Relaxed surfaces of Cs2HgRuC6N6 (Fm-3m)

Miller indices refer to the conventional cell with roughly a = 11.1 Å. A slab's termination, or an adsorbate's site, needn't be the most stable one. Unless it was free, the lattice is the bulk crystal's, which may come from another functional.

A (331) slab (30 C, 10 Cs, 5 Hg, 30 N and 5 Ru atoms), relaxed in r2SCAN with the first 39 atoms held:
80
Lattice="7.8326 0 0 3.9163 17.0707 0 0 0 30.9166" pbc="T T F"
C 3.916 8.244 12.456
N 2.246 0.515 12.562
N 5.587 0.515 12.562
Ru 3.916 6.289 12.917
N 5.587 12.063 13.272
N 10.078 12.063 13.272
C 3.916 4.334 13.378
N 3.916 3.198 13.646
Cs 7.833 3.594 13.552
C 6.412 12.253 14.076
C 9.253 12.253 14.076
Hg 3.916 0.898 14.188
C 2.496 6.615 14.299
C 5.337 6.615 14.299
N 7.833 15.67 14.73
Cs 3.916 15.274 14.823
C 7.833 14.533 14.997
N 1.671 6.804 15.103
N 6.162 6.804 15.103
Ru 7.833 12.578 15.458
N 2.246 1.282 15.814
N 5.587 1.282 15.814
C 7.833 10.623 15.919
Cs 3.916 9.883 16.094
N 7.833 9.487 16.187
C 1.42 1.471 16.617
C 6.412 1.471 16.617
Hg 7.833 7.188 16.729
C 6.412 12.904 16.841
C 9.253 12.904 16.841
N 7.833 4.888 17.271
Cs 3.916 4.492 17.364
C 7.833 3.752 17.539
N 5.587 13.094 17.644
N 10.078 13.094 17.644
Ru 7.833 1.797 18
N 6.162 7.571 18.355
N 9.503 7.571 18.355
C 3.916 16.913 18.46
Cs 7.92 5.068 8.511
N 6.225 16.322 8.498
N 9.43 15.651 8.596
C 10.303 15.926 9.318
C 5.336 16.266 9.251
N 7.458 2.319 9.638
Cs 4.14 1.557 9.728
C 7.637 1.239 10.038
N 5.829 5.541 10.473
Cs 7.575 14.253 10.519
Ru 3.902 16.391 10.675
N 4.009 13.233 10.867
N 1.58 5.27 11.011
C 3.987 14.408 10.951
C 5.205 5.866 11.402
C 2.435 5.762 11.633
Hg 3.927 11.341 11.642
C 5.335 17.04 11.932
C 10.306 16.966 11.969
N 3.908 9.378 12.16
Cs 7.845 16.293 17.843
N 3.935 15.79 18.802
C 5.332 8.053 19.022
C 2.477 7.967 19.104
Hg 3.915 13.673 19.079
C 6.303 2.263 19.279
C 1.359 2.171 19.385
Cs 8.003 10.596 19.449
N 5.388 2.626 19.91
C 3.794 10.568 20
N 3.776 11.737 19.968
N 2.169 2.375 20.221
Ru 3.932 8.543 20.403
Hg 3.45 3.824 20.83
C 4.09 6.712 20.992
N 4.254 5.595 21.376
Cs 7.645 6.798 21.482
C 5.458 9.23 21.553
C 2.556 8.778 21.886
N 6.423 9.677 22.03
N 9.57 8.751 22.714

A (111) slab (24 C, 8 Cs, 4 Hg, 24 N and 4 Ru atoms), relaxed in r2SCAN with the first 30 atoms held:
64
Lattice="7.8326 0 0 0 13.5664 0 0 0 29.1706" pbc="T T F"
C 1.42 0.82 12.547
C 6.412 0.82 12.547
C 3.916 5.143 12.547
C 2.496 7.603 12.547
C 5.337 7.603 12.547
C 0 11.926 12.547
Cs 0 4.522 12.986
Cs 3.916 11.305 12.986
N 2.246 1.297 13.221
N 5.587 1.297 13.221
N 3.916 4.19 13.221
N 1.671 8.08 13.221
N 6.162 8.08 13.221
N 0 10.973 13.221
Hg 3.916 2.261 14.585
Hg 0 9.044 14.585
N 3.916 0.332 15.949
N 2.246 3.226 15.949
N 5.587 3.226 15.949
N 0 7.115 15.949
N 1.671 10.009 15.949
N 6.162 10.009 15.949
Cs 0 0 16.184
Cs 3.916 6.783 16.184
C 1.42 3.702 16.623
C 6.412 3.702 16.623
C 0 6.162 16.623
C 2.496 10.485 16.623
C 5.337 10.485 16.623
C 3.916 12.945 16.623
Hg 0 5.057 9.181
N 1.982 5.474 9.261
N 5.851 5.474 9.261
N 2.129 12.494 9.283
N 5.704 12.494 9.283
Cs 0 9.993 9.679
N 0 2.841 9.886
Cs 3.916 1.445 9.987
C 2.617 5.999 10.108
C 5.216 5.999 10.108
N 3.916 9.692 10.06
C 1.389 12.882 10.098
C 6.444 12.882 10.098
C 0 1.779 10.385
C 3.916 8.579 10.403
Ru 0 0.055 11.39
Ru 3.916 6.776 11.35
Ru 0 4.53 17.82
Ru 3.916 11.25 17.78
C 0 2.726 18.767
C 3.916 9.526 18.785
N 0 1.613 19.11
C 1.299 5.306 19.062
C 6.533 5.306 19.062
C 2.527 11.99 19.072
C 5.305 11.99 19.072
Cs 0 9.861 19.184
N 3.916 8.464 19.284
Cs 3.916 1.312 19.491
N 1.935 5.832 19.91
N 5.898 5.832 19.91
N 1.788 12.378 19.887
N 6.045 12.378 19.887
Hg 3.916 6.248 19.989

A (110) slab (18 C, 6 Cs, 3 Hg, 18 N and 3 Ru atoms), relaxed in r2SCAN with the first 20 atoms held:
48
Lattice="7.8326 0 0 0 11.077 0 0 0 28.7041" pbc="T T F"
N 1.671 5.538 12.106
N 6.162 5.538 12.106
N 2.246 0 12.681
N 5.587 0 12.681
C 2.496 5.538 12.932
C 5.337 5.538 12.932
Hg 3.916 0 14.352
N 3.916 2.363 14.352
Cs 0 2.769 14.352
C 3.916 3.53 14.352
Ru 3.916 5.538 14.352
C 3.916 7.547 14.352
Cs 0 8.308 14.352
N 3.916 8.714 14.352
C 2.496 5.538 15.772
C 5.337 5.538 15.772
N 2.246 0 16.023
N 5.587 0 16.023
N 1.671 5.538 16.598
N 6.162 5.538 16.598
N 2.325 0 8.256
N 5.508 0 8.256
C 1.43 0 9.004
C 6.402 0 9.004
Cs 3.916 2.061 10.001
Cs 3.916 9.016 10.001
N 0 3.262 10.287
N 0 7.815 10.287
Ru 0 0 10.433
C 0 2.085 10.362
C 0 8.992 10.362
Hg 0 5.538 10.62
C 1.418 0 11.854
C 6.415 0 11.854
C 1.418 0 16.85
C 6.415 0 16.85
Hg 0 5.538 18.084
Ru 0 0 18.271
C 0 2.085 18.342
C 0 8.992 18.342
N 0 3.262 18.417
N 0 7.815 18.417
Cs 3.916 2.061 18.703
Cs 3.916 9.016 18.703
C 1.43 0 19.7
C 6.402 0 19.7
N 2.325 0 20.448
N 5.508 0 20.448

A (210) slab (30 C, 10 Cs, 5 Hg, 30 N and 5 Ru atoms), relaxed in r2SCAN with the first 46 atoms held:
80
Lattice="11.077 0 0 -5.5385 12.3844 0 0 0 31.9688" pbc="T T F"
N 0 2.841 12.451
C 5.538 3.157 12.609
C 5.538 11.486 12.827
N 0 11.328 13.144
Hg 0 4.954 13.508
N 2.363 4.954 13.508
C 3.53 4.954 13.508
Ru 5.538 4.954 13.508
C 7.547 4.954 13.508
N 8.714 4.954 13.508
N 5.538 10.964 13.871
C 0 10.806 14.188
C 5.538 6.75 14.406
N 0 7.067 14.564
Cs 2.769 1.238 14.746
Cs 8.308 1.238 14.746
N 5.538 7.794 14.928
C 0 8.111 15.086
C 5.538 4.055 15.304
N 0 3.897 15.621
N -3.176 9.908 15.984
C -2.009 9.908 15.984
Ru 0 9.908 15.984
C 2.009 9.908 15.984
N 3.176 9.908 15.984
Hg 5.538 9.908 15.984
N 5.538 3.533 16.348
C 0 3.375 16.665
C 0 11.704 16.883
N 5.538 12.021 17.041
Cs -2.769 6.192 17.223
Cs 2.769 6.192 17.223
N 5.538 0.364 17.405
C 0 0.68 17.563
C 0 9.009 17.781
N 5.538 8.851 18.098
Ru 0 2.477 18.461
C 2.009 2.477 18.461
N 3.176 2.477 18.461
Hg 5.538 2.477 18.461
N 7.901 2.477 18.461
C 9.068 2.477 18.461
N 0 8.487 18.825
C 5.538 8.329 19.142
C 0 4.273 19.36
N 5.538 4.59 19.518
N 0 2.143 8.665
C 0 1.214 9.375
Cs 2.764 3.366 10.22
Cs 8.313 3.366 10.22
N 5.538 9.301 10.316
N 5.538 5.534 10.362
C 5.538 10.468 10.363
N 3.217 0.017 10.892
N 7.86 0.017 10.892
C -3.495 12.381 10.975
C 3.495 12.381 10.975
Ru 0 0.021 11.06
Hg 0 12.377 11.173
C 5.538 5.548 11.53
C 0 1.779 11.956
N 5.538 2.171 11.979
Cs -3.28 8.816 12.686
Cs 3.28 8.816 12.686
N 0 5.364 19.77
C 5.538 5.631 20.044
C 0 1.527 20.247
Hg 0 7.312 20.837
Ru 5.538 7.413 20.962
C 3.439 7.453 21.025
C 7.638 7.453 21.025
N -2.264 7.536 21.074
N 2.264 7.536 21.074
N 0 0.913 21.239
Cs -3.202 11.41 21.319
Cs 3.202 11.41 21.319
C 5.538 9.127 22.023
N 5.538 10.126 22.631
C 5.538 6.384 22.711
N 5.538 5.746 23.686

A (210) slab (30 C, 10 Cs, 5 Hg, 30 N and 5 Ru atoms), relaxed in r2SCAN with the first 46 atoms held:
80
Lattice="11.077 0 0 -5.5385 12.3844 0 0 0 31.9688" pbc="T T F"
N 0 2.841 12.451
C 5.538 3.157 12.609
C 5.538 11.486 12.827
N 0 11.328 13.144
Hg 0 4.954 13.508
N 2.363 4.954 13.508
C 3.53 4.954 13.508
Ru 5.538 4.954 13.508
C 7.547 4.954 13.508
N 8.714 4.954 13.508
N 5.538 10.964 13.871
C 0 10.806 14.188
C 5.538 6.75 14.406
N 0 7.067 14.564
Cs 2.769 1.238 14.746
Cs 8.308 1.238 14.746
N 5.538 7.794 14.928
C 0 8.111 15.086
C 5.538 4.055 15.304
N 0 3.897 15.621
N -3.176 9.908 15.984
C -2.009 9.908 15.984
Ru 0 9.908 15.984
C 2.009 9.908 15.984
N 3.176 9.908 15.984
Hg 5.538 9.908 15.984
N 5.538 3.533 16.348
C 0 3.375 16.665
C 0 11.704 16.883
N 5.538 12.021 17.041
Cs -2.769 6.192 17.223
Cs 2.769 6.192 17.223
N 5.538 0.364 17.405
C 0 0.68 17.563
C 0 9.009 17.781
N 5.538 8.851 18.098
Ru 0 2.477 18.461
C 2.009 2.477 18.461
N 3.176 2.477 18.461
Hg 5.538 2.477 18.461
N 7.901 2.477 18.461
C 9.068 2.477 18.461
N 0 8.487 18.825
C 5.538 8.329 19.142
C 0 4.273 19.36
N 5.538 4.59 19.518
N 0 2.138 8.662
C 0 1.211 9.374
Cs 2.774 3.357 10.212
Cs 8.303 3.357 10.212
N 5.538 9.3 10.317
N 5.538 5.529 10.36
C 5.538 10.467 10.364
N 3.212 0.021 10.898
N 7.865 0.021 10.898
C -3.499 12.381 10.977
C 3.499 12.381 10.977
Ru 0 0.02 11.061
Hg 0 12.364 11.149
C 5.538 5.546 11.529
C 0 1.779 11.956
N 5.538 2.167 11.986
Cs -3.28 8.823 12.674
Cs 3.28 8.823 12.674
N 0 5.365 19.767
C 5.538 5.63 20.046
C 0 1.528 20.247
Hg 0 7.309 20.834
Ru 5.538 7.413 20.963
C 3.439 7.454 21.025
C 7.638 7.454 21.025
N -2.264 7.538 21.071
N 2.264 7.538 21.071
N 0 0.912 21.237
Cs -3.216 11.383 21.188
Cs 3.216 11.383 21.188
C 5.538 9.135 22.012
N 5.538 10.146 22.599
C 5.538 6.394 22.715
N 5.538 5.763 23.694
